Relaxed structures from a DFT study of C on In's site at the I2 stacking fault on (0001) in InN (P63mc)

They can include metastable forms and reference structures, such as a clean host or a free molecule. Learned potentials proposed many of the starting structures, and made any amorphous part.

A guest at one site (CIn95N96, charge +1), relaxed in r2SCAN:
192
Lattice="10.6427 -6.1446 0 0 12.2892 0 -1.7738 -1.0241 22.9259" pbc="T T T"
In 8.872 -3.075 0.005
In 7.094 0.003 0.003
In 5.319 3.07 0.009
In 8.875 3.072 0.002
In -0.001 6.141 0.002
In 3.55 6.141 0.003
In 7.098 6.149 0.002
In 1.773 9.22 0.005
In 5.318 9.217 0.002
N -0.006 -0.004 2.143
N 3.554 -0.003 2.146
N 1.775 3.079 2.146
N 5.311 -3.069 2.185
N 8.878 -3.077 2.19
N 7.088 0.008 2.185
N 5.314 3.067 2.194
N 8.881 3.075 2.185
N -0.002 6.133 2.185
N 3.551 6.133 2.185
N 7.105 6.153 2.185
N 1.774 9.227 2.19
In 1.774 1.024 2.792
In 8.889 -5.129 2.886
In 3.546 -2.028 2.886
In 7.096 -2.048 2.859
In 5.303 1.015 2.888
In 8.87 1.024 2.873
In 0.017 4.084 2.886
In 3.531 4.084 2.888
In 7.097 4.097 2.859
In 1.774 7.168 2.859
In 5.322 7.169 2.873
In 0.003 10.262 2.886
N 1.774 1.024 4.935
N 7.093 -2.047 5.034
N 7.098 4.098 5.034
N 1.774 7.166 5.034
N 8.922 -5.138 5.082
N 3.537 -1.995 5.082
N 5.27 1.007 5.083
N 8.87 1.024 5.057
N 0.041 4.059 5.082
N 3.507 4.059 5.083
N 5.322 7.168 5.057
N 0.012 10.295 5.082
In 5.308 -3.056 5.726
In 8.864 -3.069 5.718
In 7.075 0.004 5.726
In 5.328 3.075 5.718
In 8.884 3.089 5.726
In 0.007 6.124 5.726
In 3.541 6.124 5.726
In 7.117 6.149 5.726
In 1.774 9.211 5.718
In 0.094 0.054 5.801
In 3.454 0.054 5.8
In 1.774 2.964 5.8
N 8.856 -3.064 7.883
N 5.254 -3.015 7.898
N 7.012 0.031 7.898
N 5.336 3.08 7.883
N 8.939 3.13 7.898
N 0.016 6.056 7.898
N 3.533 6.056 7.898
N 7.18 6.175 7.898
N 1.775 9.201 7.883
N 0.483 0.279 8.053
N 3.066 0.279 8.052
N 1.774 2.515 8.052
In 8.996 -5.094 8.579
In 3.462 -1.951 8.579
In 7.075 -2.036 8.58
C 1.774 1.024 8.576
In 8.87 1.024 8.561
In 5.195 1.05 8.579
In 0.042 3.974 8.579
In 3.507 3.973 8.579
In 7.117 4.109 8.58
In 1.774 7.144 8.58
In 5.322 7.169 8.561
In 0.087 10.338 8.579
N 1.774 1.024 10.149
N 8.885 -5.137 10.728
N 7.108 -2.056 10.743
N 3.555 -2.027 10.728
N 5.306 1.008 10.728
N 8.87 1.024 10.726
N 0.023 4.091 10.728
N 3.526 4.091 10.728
N 7.083 4.089 10.744
N 1.774 7.183 10.743
N 5.322 7.169 10.726
N -0.006 10.263 10.728
In 1.774 -0.964 11.305
In 0.053 2.018 11.304
In 3.495 2.018 11.304
In 7.107 -4.109 11.434
In 8.885 -1.028 11.434
In 7.084 2.036 11.434
In 5.306 5.117 11.434
In -0.004 8.208 11.434
In 3.553 8.208 11.434
In 5.337 -1.033 11.45
In 1.774 5.138 11.45
In 8.854 5.111 11.451
N 1.774 -0.981 13.492
N 0.038 2.026 13.492
N 3.51 2.026 13.492
N 7.106 -4.107 13.603
N 5.329 -1.028 13.612
N 8.883 -1.028 13.602
N 7.085 2.037 13.602
N 1.774 5.129 13.612
N 5.307 5.117 13.602
N 8.861 5.116 13.614
N -0.004 8.207 13.603
N 3.552 8.207 13.602
In 5.334 -3.076 14.316
In 8.901 -3.091 14.269
In 0.003 0.002 14.278
In 3.545 0.002 14.278
In 7.105 -0.01 14.317
In 1.774 3.069 14.278
In 5.29 3.054 14.268
In 8.856 3.068 14.317
In 7.085 6.135 14.317
In 0.004 6.157 14.316
In 3.544 6.157 14.317
In 1.774 9.253 14.269
N 8.882 -3.079 16.445
N 0.004 0.002 16.449
N 3.546 0.002 16.45
N 1.775 3.069 16.45
N 5.309 3.065 16.443
N 1.775 9.231 16.445
N 5.325 -3.073 16.48
N 7.098 -0.004 16.482
N 8.864 3.07 16.482
N 0.002 6.148 16.48
N 3.546 6.149 16.482
N 7.091 6.141 16.482
In 7.104 -4.095 17.17
In 1.775 -1.019 17.172
In 5.319 -1.023 17.174
In 8.874 -1.031 17.173
In 0.006 2.046 17.172
In 3.544 2.046 17.172
In 7.084 2.048 17.173
In 1.774 5.117 17.174
In 5.316 5.111 17.173
In 8.873 5.122 17.17
In 0.006 8.199 17.17
In 3.544 8.2 17.173
N 7.096 -4.094 19.343
N 1.776 -1.023 19.343
N 5.321 -1.025 19.347
N 8.871 -1.025 19.347
N 0.002 2.049 19.343
N 3.549 2.049 19.342
N 7.089 2.048 19.347
N 1.774 5.12 19.347
N 5.319 5.115 19.347
N 8.871 5.121 19.344
N 0.003 8.192 19.343
N 3.548 8.194 19.347
In 8.868 -3.072 20.047
In 0.001 0 20.044
In 3.55 0.002 20.047
In 7.096 -0.001 20.05
In 1.777 3.073 20.047
In 8.869 3.069 20.039
In 3.548 6.145 20.05
In 7.093 6.146 20.039
In 1.774 9.215 20.047
In 5.323 -3.072 20.053
In 5.32 3.071 20.061
In 0.001 6.145 20.053
N 5.322 -3.072 22.234
N 8.864 -3.072 22.22
N 0.001 0 22.218
N 3.552 0.004 22.22
N 7.096 -0.001 22.229
N 1.78 3.073 22.22
N 5.321 3.072 22.239
N 8.871 3.066 22.215
N 0.001 6.144 22.234
N 3.548 6.145 22.229
N 7.091 6.148 22.215
N 1.773 9.212 22.22
In 1.78 -1.027 22.902
In 0.001 2.054 22.902
In 8.863 5.117 22.898

A guest at one site (CIn95N96, charge +1), relaxed in r2SCAN:
192
Lattice="10.6427 -6.1446 0 0 12.2892 0 -1.7738 -1.0241 22.9259" pbc="T T T"
N 5.318 -3.07 2.141
N 8.871 -3.074 2.137
N 3.547 0.002 2.149
N 7.093 0.002 2.147
N 1.776 3.07 2.149
N 5.322 3.072 2.135
N 8.874 3.073 2.143
N 0 6.139 2.141
N 3.549 6.141 2.147
N 7.099 6.148 2.143
N 1.774 9.219 2.137
N 0.002 0.001 2.151
In 7.095 -2.051 2.84
In 3.545 -2.048 2.847
In 5.321 1.028 2.849
In 8.872 1.024 2.843
In -0.001 4.094 2.847
In 3.551 4.093 2.849
In 7.097 4.097 2.837
In 1.772 7.169 2.84
In 5.324 7.171 2.843
In 8.87 -5.119 2.85
In 1.775 1.024 2.855
In 0.002 10.24 2.85
N 8.87 -5.12 5.025
N 7.093 -2.053 5.018
N 3.542 -2.045 5.02
N 1.774 1.024 5.029
N 5.32 1.03 5.025
N 8.876 1.023 5.02
N 0 4.09 5.02
N 3.552 4.091 5.025
N 7.101 4.099 5.014
N 1.769 7.169 5.018
N 5.325 7.174 5.02
N 0.001 10.241 5.025
In 5.313 -3.066 5.723
In 8.868 -3.072 5.723
In 0 0 5.723
In 3.549 0 5.724
In 7.097 -0.001 5.702
In 1.775 3.073 5.724
In 5.334 3.079 5.726
In 8.869 3.072 5.72
In 0.001 6.133 5.723
In 3.548 6.146 5.702
In 7.096 6.144 5.72
In 1.774 9.216 5.723
N 5.292 -3.055 7.905
N 8.863 -3.073 7.902
N 0.001 0 7.902
N 3.551 0.006 7.903
N 7.096 0 7.873
N 1.782 3.072 7.904
N 5.353 3.09 7.907
N 8.874 3.067 7.9
N 0.001 6.11 7.905
N 3.548 6.145 7.873
N 7.094 6.151 7.9
N 1.77 9.211 7.902
In 8.869 -5.12 8.595
In 3.519 -2.032 8.627
In 7.081 -2.041 8.577
In 1.775 1.024 8.596
In 5.336 1.033 8.577
In 8.871 1.008 8.576
In 0.001 4.063 8.627
In 3.563 4.104 8.577
In 7.126 4.114 8.627
In 1.774 7.152 8.577
In 5.309 7.177 8.576
In 0.001 10.24 8.595
N 8.859 -5.114 10.78
N 3.468 -2.002 10.841
N 7.062 -2.033 10.758
N 1.785 1.03 10.781
N 5.352 1.045 10.758
N 8.873 0.988 10.757
N 0.001 4.004 10.841
N 3.582 4.111 10.758
N 7.177 4.143 10.841
N 1.771 7.132 10.758
N 5.293 7.19 10.757
N 0.001 10.228 10.78
In 7.07 -4.082 11.436
In 3.574 2.063 11.437
In 0.001 8.163 11.436
In 8.863 -1.062 11.466
In 5.293 -0.999 11.466
In 7.132 2.061 11.466
In 1.781 5.082 11.466
In 5.352 5.145 11.466
In 3.512 8.205 11.465
In 1.682 -0.971 11.562
In 0 1.942 11.562
In 8.962 5.174 11.562
N 7.071 -4.082 13.607
N 8.876 -1.121 13.646
N 5.234 -0.981 13.646
N 3.573 2.062 13.607
N 7.177 2.103 13.646
N 1.768 5.023 13.646
N 5.41 5.163 13.646
N 0.001 8.164 13.607
N 3.467 8.247 13.646
N 1.293 -0.747 13.827
N 0 1.493 13.827
N 9.351 5.398 13.827
In 8.892 -3.205 14.336
In 5.289 -3.054 14.318
C 0 0 14.348
In 3.422 0.047 14.336
In 7.096 0 14.319
In 1.752 2.939 14.336
In 5.355 3.091 14.318
In 8.973 3.158 14.336
In 0 6.107 14.318
In 3.548 6.144 14.319
In 7.222 6.192 14.336
In 1.671 9.302 14.336
N 0 0 15.924
N 5.314 -3.068 16.476
N 8.867 -3.091 16.478
N 3.533 0.011 16.478
N 7.096 0 16.476
N 1.777 3.054 16.478
N 5.33 3.077 16.476
N 8.887 3.079 16.478
N 0 6.135 16.476
N 3.548 6.144 16.476
N 7.11 6.156 16.478
N 1.757 9.223 16.478
In 1.72 -0.993 17.049
In 0 1.985 17.049
In 8.924 5.152 17.049
In 7.08 -4.088 17.186
In 5.311 -1.019 17.168
In 8.87 -1.036 17.168
In 3.564 2.057 17.187
In 7.106 2.054 17.168
In 1.774 5.108 17.168
In 5.332 5.126 17.168
In 0.001 8.174 17.187
In 3.538 8.199 17.168
N 1.742 -1.005 19.233
N 0.001 2.011 19.233
N 8.902 5.139 19.233
N 7.091 -4.094 19.34
N 5.316 -1.022 19.331
N 8.87 -1.031 19.332
N 3.552 2.05 19.341
N 7.101 2.052 19.332
N 1.774 5.114 19.331
N 5.328 5.123 19.332
N 0.001 8.187 19.34
N 3.543 8.196 19.332
In 5.317 -3.07 20.04
In 8.886 -3.088 20.004
In 0 0 20.034
In 3.527 -0.007 20.004
In 7.095 0 20.034
In 1.758 3.057 20.004
In 5.327 3.075 20.039
In 8.874 3.094 20.004
In 0.001 6.139 20.04
In 3.548 6.144 20.034
In 7.117 6.137 20.004
In 1.769 9.239 20.004
N 5.322 -3.072 22.205
N 8.879 -3.079 22.177
N 0 0 22.193
N 3.539 -0.006 22.178
N 7.095 -0.001 22.201
N 1.765 3.067 22.178
N 5.322 3.072 22.205
N 8.87 3.084 22.177
N 0.001 6.145 22.205
N 3.548 6.144 22.201
N 7.106 6.139 22.177
N 1.773 9.228 22.177
In 7.102 -4.1 22.887
In -1.773 -1.024 22.908
In 1.774 -1.024 22.907
In 5.316 -1.021 22.899
In 8.869 -1.031 22.895
In 0.001 2.047 22.907
In 3.543 2.045 22.887
In 7.102 2.051 22.896
In 1.775 5.114 22.899
In 5.328 5.124 22.896
In 0 8.2 22.887
In 3.542 8.196 22.895

A guest at one site (CIn95N96, charge +1), relaxed in r2SCAN:
192
Lattice="10.6427 -6.1446 0 0 12.2892 0 -1.7738 -1.0241 22.9259" pbc="T T T"
N 0 0.001 1.572
N 5.33 -3.076 2.144
N 8.886 -3.079 2.136
N 3.533 -0.009 2.135
N 7.095 0.001 2.134
N 1.758 3.065 2.135
N 5.314 3.069 2.145
N 8.868 3.092 2.136
N 3.548 6.145 2.134
N 7.111 6.135 2.136
N 0.001 6.155 2.144
N 1.776 9.236 2.136
In 8.924 -5.151 2.707
In 1.719 0.993 2.706
In 0 10.305 2.707
In 3.561 -2.055 2.845
In 7.107 -2.053 2.829
In 5.311 1.018 2.829
In 8.868 1.037 2.829
In 0 4.113 2.846
In 3.536 4.092 2.829
In 7.082 4.089 2.845
In 1.775 7.182 2.829
In 5.332 7.163 2.829
N 8.901 -5.138 4.892
N 1.741 1.006 4.891
N 0 10.28 4.892
N 7.101 -2.05 4.993
N 3.551 -2.049 5
N 5.315 1.021 4.993
N 8.869 1.031 4.993
N 0 4.102 5
N 3.541 4.094 4.993
N 7.091 4.095 5
N 1.774 7.176 4.993
N 5.326 7.166 4.993
In 5.326 -3.074 5.698
In 8.873 -3.093 5.665
In 0 0.001 5.693
In 3.525 0.008 5.665
In 7.095 0.002 5.696
In 1.768 3.051 5.665
In 5.316 3.071 5.698
In 8.886 3.088 5.664
In 3.548 6.145 5.696
In 0 6.151 5.698
In 7.116 6.153 5.664
In 1.757 9.233 5.665
N 8.869 -3.08 7.838
N 3.536 0.005 7.839
N 1.771 3.062 7.839
N 8.878 3.079 7.837
N 7.104 6.152 7.837
N 1.765 9.223 7.838
N 5.322 -3.071 7.864
N 0 0.002 7.853
N 7.094 0.003 7.864
N 5.32 3.073 7.863
N 0 6.146 7.864
N 3.548 6.144 7.864
In 7.1 4.101 8.547
In 8.869 -5.119 8.567
In 3.542 -2.045 8.552
In 7.1 -2.048 8.561
In 1.773 1.025 8.572
In 5.313 1.022 8.561
In 8.869 1.031 8.561
In -0.001 4.093 8.552
In 3.54 4.093 8.561
In 1.775 7.175 8.561
In 5.326 7.167 8.561
In 0 10.242 8.567
N 8.869 -5.118 10.741
N 3.548 -2.049 10.733
N 7.098 -2.044 10.74
N 1.772 1.025 10.747
N 5.313 1.022 10.74
N 8.868 1.029 10.741
N -0.002 4.1 10.733
N 3.54 4.093 10.74
N 7.094 4.098 10.727
N 1.777 7.172 10.74
N 5.323 7.168 10.741
N 0.001 10.243 10.741
In 7.095 -4.092 11.449
In 1.777 -1.027 11.45
In 7.088 2.05 11.442
In -0.002 2.055 11.45
In 5.318 5.117 11.442
In 8.866 5.12 11.444
In 0.002 8.193 11.449
In 5.321 -1.025 11.452
In 8.87 -1.02 11.455
In 3.545 2.049 11.462
In 1.771 5.123 11.452
In 3.55 8.194 11.455
N 7.096 -4.09 13.628
N 1.777 -1.028 13.629
N 5.32 -1.024 13.636
N 8.869 -1.022 13.642
N 3.546 2.049 13.647
N 7.088 2.049 13.623
N -0.003 2.055 13.629
N 1.772 5.122 13.636
N 5.317 5.116 13.623
N 8.867 5.121 13.624
N 0.005 8.193 13.628
N 3.548 8.194 13.642
In 5.325 -3.071 14.343
In 8.868 -3.073 14.347
In 0.004 0.004 14.314
In 3.545 -0.004 14.343
In 7.092 0.006 14.34
In 1.768 3.074 14.343
In 5.323 3.075 14.346
In 8.867 3.067 14.314
In 0.001 6.15 14.343
In 3.55 6.141 14.34
In 7.088 6.148 14.314
In 1.771 9.218 14.347
N 5.333 -3.074 16.524
N 8.869 -3.08 16.532
N 0.004 0.004 16.485
N 3.539 -0.008 16.525
N 7.091 0.013 16.522
N 1.761 3.071 16.525
N 5.329 3.078 16.532
N 8.868 3.067 16.484
N 3.556 6.136 16.522
N 7.09 6.148 16.484
N 0.003 6.157 16.525
N 1.766 9.222 16.532
In 8.868 5.121 17.136
In 7.097 -4.117 17.225
In 1.754 -1.015 17.225
In 5.322 -1.023 17.213
In 8.868 -1.021 17.197
In -0.003 2.028 17.225
In 3.546 2.048 17.197
In 7.112 2.062 17.225
In 1.774 5.122 17.213
In 5.341 5.13 17.225
In -0.018 8.207 17.225
In 3.549 8.192 17.197
N 8.869 5.121 19.281
N 7.108 -4.15 19.42
N 1.721 -1.006 19.421
N 5.322 -1.023 19.397
N 8.869 -1.015 19.373
N -0.012 1.994 19.421
N 3.542 2.045 19.373
N 7.137 2.087 19.42
N 1.774 5.121 19.397
N 5.375 5.138 19.42
N -0.041 8.231 19.42
N 3.555 8.19 19.373
In 8.869 -3.062 20.048
In 5.314 3.068 20.049
In 1.782 9.213 20.048
In 5.339 -3.088 20.066
In -0.092 -0.053 20.144
In 3.526 -0.006 20.066
In 7.101 0.023 20.066
In 1.758 3.057 20.066
In 8.869 3.18 20.144
In 3.571 6.139 20.067
In 7.188 6.092 20.144
In -0.005 6.168 20.066
N 5.398 -3.129 22.239
N 8.869 -3.042 22.21
N 3.46 -0.036 22.239
N 7.108 0.095 22.24
N 1.699 3.015 22.239
N 5.296 3.058 22.211
N 3.636 6.109 22.24
N -0.012 6.24 22.239
N 1.8 9.203 22.21
N -0.481 -0.277 22.4
N 8.87 3.629 22.399
N 7.577 5.868 22.399
In 7.196 -4.181 22.918
In 3.578 -4.113 22.913
In 1.65 -1.068 22.917
C -1.773 -1.023 22.921
In 5.322 -1.023 22.9
In -0.1 1.963 22.917
In 3.519 2.032 22.913
In 7.12 2.179 22.918
In 1.774 5.121 22.9
In 5.447 5.077 22.918
In -1.773 5.155 22.913
In -0.023 8.323 22.917

A guest at one site (CIn95N96, charge +1), relaxed in r2SCAN:
192
Lattice="10.6427 -6.1446 0 0 12.2892 0 -1.7738 -1.0241 22.9259" pbc="T T T"
N 0.002 0.017 2.15
N 5.326 -3.056 2.152
N 8.867 -3.06 2.165
N 3.547 0.016 2.155
N 7.093 0.017 2.156
N 1.774 3.087 2.156
N 5.321 3.087 2.159
N 8.87 3.085 2.17
N -0.01 6.157 2.154
N 3.548 6.158 2.155
N 7.104 6.156 2.16
N 1.768 9.234 2.153
In 3.547 -2.035 2.842
In 1.767 7.182 2.839
In 5.326 7.183 2.843
In 8.877 -5.108 2.865
In 7.096 -2.026 2.859
In 1.773 1.039 2.852
In 5.32 1.039 2.854
In 8.862 1.036 2.867
In 0.001 4.11 2.857
In 3.547 4.11 2.856
In 7.093 4.11 2.861
In 0 10.265 2.86
N 8.89 -5.096 5.047
N 3.547 -2.024 5.017
N 7.095 -1.998 5.039
N 8.848 1.049 5.048
N 1.783 1.056 5.026
N 5.31 1.056 5.028
N 0.006 4.121 5.034
N 3.547 4.123 5.029
N 7.088 4.121 5.037
N 1.76 7.194 5.009
N 5.334 7.194 5.012
N -0.001 10.292 5.04
In 5.324 -3.049 5.701
In 8.866 -3.038 5.718
In 3.547 0.021 5.711
In 1.78 3.098 5.733
In 5.314 3.098 5.734
In 8.872 3.107 5.719
In -0.009 6.172 5.719
In 3.547 6.182 5.698
In 7.104 6.173 5.72
In 1.771 9.24 5.701
In 0.03 0.047 5.763
In 7.065 0.046 5.762
N 5.329 -3.042 7.869
N 8.853 -3.021 7.892
N 3.547 0.005 7.894
N 1.784 3.105 7.915
N 5.311 3.105 7.916
N 8.884 3.124 7.893
N -0.031 6.181 7.896
N 3.547 6.21 7.852
N 7.126 6.181 7.896
N 1.766 9.246 7.869
N 0.088 0.087 7.974
N 7.007 0.087 7.974
In 8.898 -5.069 8.588
In 3.547 -2.053 8.557
In 7.075 -1.999 8.575
In 8.839 1.075 8.588
In -0.004 4.13 8.578
In 7.099 4.13 8.578
In 3.547 4.171 8.628
In 1.764 7.198 8.569
In 5.33 7.199 8.569
In 0.02 10.29 8.576
In 1.89 1.103 8.668
In 5.205 1.102 8.668
N 3.547 -2.068 10.734
N 3.547 4.234 10.718
N 1.716 7.227 10.743
N 5.378 7.228 10.743
N 8.982 -5.073 10.769
N 7.074 -1.978 10.755
N 8.755 1.072 10.769
N 0.01 4.109 10.753
N 7.085 4.109 10.754
N 0.02 10.312 10.755
N 2.319 1.159 11.031
N 4.775 1.159 11.032
In 7.148 -4.058 11.446
In 8.873 -0.995 11.449
In 1.811 5.147 11.414
In 5.283 5.147 11.413
In 8.864 5.149 11.449
In -0.053 8.231 11.446
In 3.547 8.159 11.431
In 1.822 -1.057 11.484
In 5.273 -1.057 11.484
In 0.137 2.091 11.485
In 6.957 2.091 11.485
C 3.547 1.456 11.668
N 3.547 1.851 13.043
N 7.112 -4.133 13.615
N 1.763 -1.077 13.63
N 5.331 -1.077 13.629
N 8.878 -1.061 13.614
N 0.014 1.994 13.62
N 7.08 1.994 13.62
N 1.783 5.078 13.599
N 5.311 5.078 13.598
N 8.859 5.083 13.614
N -0.018 8.157 13.615
N 3.547 8.158 13.606
In 1.818 3.009 14.168
In 5.276 3.009 14.167
In 5.328 -3.137 14.325
In 8.881 -3.106 14.321
In -0.013 -0.052 14.326
In 3.547 -0.088 14.283
In 7.107 -0.052 14.325
In 8.856 3.038 14.321
In 0.009 6.101 14.314
In 3.547 6.108 14.308
In 7.085 6.101 14.314
In 1.766 9.153 14.325
N 3.547 -0.013 16.429
N 1.813 3.02 16.354
N 5.281 3.02 16.353
N 5.322 -3.105 16.484
N 8.878 -3.102 16.48
N -0.002 -0.033 16.48
N 7.096 -0.034 16.48
N 8.858 3.042 16.48
N 0.003 6.111 16.477
N 3.547 6.117 16.47
N 7.09 6.111 16.476
N 1.772 9.184 16.485
In 0.027 2.025 17.142
In 7.066 2.025 17.141
In 1.781 5.069 17.137
In 5.313 5.068 17.137
In 7.101 -4.13 17.182
In 1.775 -1.053 17.169
In 5.319 -1.053 17.169
In 8.873 -1.053 17.185
In 3.547 2.021 17.173
In 8.864 5.092 17.184
In -0.007 8.16 17.183
In 3.547 8.158 17.187
N 7.097 -4.114 19.345
N 1.779 -1.039 19.333
N 5.316 -1.038 19.333
N 8.867 -1.04 19.347
N 0.011 2.037 19.313
N 3.548 2.032 19.33
N 7.082 2.037 19.312
N 1.774 5.092 19.311
N 5.32 5.09 19.31
N 8.869 5.105 19.346
N -0.003 8.175 19.347
N 3.548 8.173 19.35
In 5.323 -3.087 20.044
In 8.875 -3.092 20.037
In 0.002 -0.01 20.032
In 3.547 -0.015 20.047
In 7.091 -0.009 20.034
In 1.775 3.056 20.045
In 5.321 3.056 20.048
In 8.859 3.053 20.036
In 0.006 6.123 20.037
In 3.548 6.117 20.028
In 7.087 6.124 20.036
In 1.772 9.202 20.043
N 5.324 -3.072 22.212
N 8.87 -3.077 22.208
N 0 0.001 22.202
N 3.547 0 22.212
N 7.093 0.003 22.204
N 1.775 3.07 22.21
N 5.322 3.069 22.214
N 8.862 3.069 22.207
N 0.001 6.14 22.208
N 3.549 6.139 22.201
N 7.091 6.143 22.206
N 1.773 9.216 22.212
In 7.096 -4.099 22.914
In 1.772 -1.023 22.909
In 5.322 -1.023 22.911
In 8.865 -1.026 22.905
In 0 2.047 22.912
In 3.548 2.048 22.915
In 7.095 2.046 22.922
In 1.775 5.119 22.91
In 5.323 5.119 22.914
In 8.868 5.121 22.902
In -0.004 8.192 22.905
In 3.549 8.191 22.904

A guest at one site (CIn95N96, charge +1), relaxed in r2SCAN:
192
Lattice="10.6427 -6.1446 0 0 12.2892 0 -1.7738 -1.0241 22.9259" pbc="T T T"
In 3.513 0.014 0.023
In 1.753 3.053 0.034
In 8.876 3.1 0.031
In 1.744 9.241 0.022
N 8.842 -3.04 2.134
N -0.079 0.046 2.131
N 7.054 6.152 2.133
N 5.314 -3.068 2.151
N 3.481 0.019 2.222
N 7.079 0.046 2.172
N 1.738 3 2.242
N 5.298 3.089 2.167
N 8.914 3.14 2.241
N 3.5 6.137 2.172
N -0.026 6.157 2.167
N 1.724 9.265 2.221
In 3.553 -2.051 2.846
In 7.083 -2.019 2.841
In 5.286 1.044 2.846
In -0.031 4.103 2.84
In 7.074 4.121 2.839
In 1.739 7.191 2.846
In 5.29 7.165 2.841
In 8.802 -5.082 2.891
In 1.661 0.945 2.945
In 8.862 1.068 2.863
In 3.507 4.081 2.863
In 0.012 10.378 2.944
N 8.732 -5.041 4.984
N 3.594 -2.075 5.009
N 7.079 -1.96 5.008
N 5.262 1.046 5.019
N 8.898 1.155 5.041
N 3.449 4.006 5.041
N -0.012 4.103 5.01
N 7.084 4.104 5.009
N 5.237 7.139 5.008
N 1.725 7.21 5.019
N 1.432 0.596 5.263
N 0.2 10.751 5.263
In 5.371 -3.101 5.689
In 8.837 -3.074 5.654
In 3.584 -0.076 5.739
In 7.099 0.075 5.698
In 1.653 2.971 5.742
In 5.299 3.088 5.715
In 8.897 3.228 5.742
In 3.485 6.105 5.698
In -0.024 6.157 5.715
In 7.081 6.174 5.653
In 1.859 9.224 5.739
C 0.584 -0.337 5.918
N 0.289 -0.167 7.275
N 8.913 -3.073 7.833
N 7.119 6.107 7.833
N 5.372 -3.101 7.859
N 3.614 -0.04 7.881
N 7.133 0.004 7.863
N 1.775 3.039 7.876
N 5.338 3.058 7.877
N 8.899 3.088 7.876
N 0.022 6.138 7.877
N 3.564 6.111 7.863
N 1.843 9.18 7.881
In 8.877 -5.124 8.387
In 1.823 0.982 8.474
In 0.062 10.219 8.474
In 3.613 -2.086 8.594
In 7.132 -2.051 8.551
In 5.365 1.015 8.585
In 8.897 1.029 8.569
In 0.015 4.095 8.578
In 3.558 4.071 8.57
In 7.104 4.085 8.579
In 1.805 7.136 8.585
In 5.343 7.139 8.551
N 8.938 -5.159 10.579
N 1.775 0.984 10.643
N 0.036 10.26 10.644
N 7.134 -2.063 10.722
N 5.343 1.005 10.747
N 8.892 1.029 10.736
N 0.022 4.091 10.739
N 3.556 4.075 10.737
N 7.112 4.081 10.74
N 5.355 7.143 10.722
N 1.802 7.16 10.748
N 3.589 -2.071 10.751
In 7.151 -4.127 11.383
In 1.806 -1.042 11.422
In 8.895 -1.023 11.447
In 0.024 2.028 11.394
In 3.55 2.019 11.42
In 5.334 5.099 11.448
In 8.899 5.111 11.394
In 0.027 8.206 11.42
In 5.362 -1.045 11.456
In 7.113 2.037 11.458
In 1.792 5.111 11.459
In 3.587 8.169 11.455
N 7.13 -4.115 13.563
N 1.789 -1.032 13.591
N 5.344 -1.037 13.622
N 8.886 -1.025 13.614
N 0.014 2.033 13.57
N 3.547 2.03 13.592
N 7.106 2.042 13.624
N 1.784 5.115 13.625
N 5.33 5.108 13.617
N 8.889 5.118 13.57
N 0.017 8.202 13.592
N 3.571 8.181 13.622
In 5.355 -3.09 14.31
In 8.89 -3.08 14.301
In 0.015 -0.008 14.302
In 3.562 -0.014 14.318
In 7.112 -0.007 14.331
In 1.779 3.06 14.311
In 5.32 3.057 14.316
In 8.882 3.075 14.309
In 3.56 6.134 14.332
In 7.113 6.133 14.301
In 0.012 6.152 14.318
In 1.794 9.212 14.315
N 5.332 -3.076 16.481
N 8.877 -3.073 16.472
N 0.005 -0.002 16.471
N 3.551 -0.002 16.486
N 7.101 -0.003 16.496
N 1.776 3.068 16.48
N 5.318 3.065 16.484
N 8.875 3.074 16.478
N 0.002 6.148 16.487
N 3.549 6.142 16.498
N 7.1 6.143 16.472
N 1.779 9.217 16.482
In 7.105 -4.098 17.181
In 1.776 -1.026 17.186
In 5.325 -1.025 17.188
In 8.875 -1.027 17.192
In 0.003 2.045 17.181
In 3.546 2.045 17.195
In 7.099 2.049 17.181
In 1.771 5.116 17.188
In 5.326 5.115 17.18
In 8.875 5.121 17.179
In 0.005 8.196 17.188
In 3.552 8.195 17.185
N 8.864 5.126 19.35
N 7.093 -4.086 19.352
N 1.766 -1.022 19.358
N 5.314 -1.011 19.361
N 8.863 -1.019 19.367
N -0.007 2.049 19.351
N 3.538 2.052 19.369
N 7.091 2.055 19.352
N 1.758 5.119 19.362
N 5.312 5.119 19.351
N -0.004 8.2 19.359
N 3.537 8.201 19.359
In 5.315 -3.063 20.046
In 3.536 6.147 20.042
In 7.085 6.151 20.036
In 8.869 -3.07 20.061
In -0.007 0.004 20.052
In 3.535 0.002 20.065
In 7.089 0.013 20.062
In 1.759 3.072 20.066
In 5.319 3.072 20.059
In 8.862 3.078 20.05
In -0.008 6.156 20.064
In 1.764 9.224 20.068
N 5.304 -3.051 22.216
N 8.87 -3.068 22.238
N -0.021 0.004 22.224
N 3.516 0.004 22.244
N 7.082 0.029 22.243
N 1.741 3.07 22.246
N 5.318 3.07 22.236
N 8.855 3.09 22.223
N 3.52 6.15 22.214
N -0.019 6.17 22.243
N 7.068 6.161 22.202
N 1.75 9.231 22.25
In 7.076 -4.084 22.903
In 5.307 -1.005 22.92
In 8.851 -1.015 22.918
In 3.532 2.06 22.918
In 1.75 5.125 22.92
In 5.3 5.132 22.902
In 8.834 5.141 22.897
In 3.537 8.199 22.904
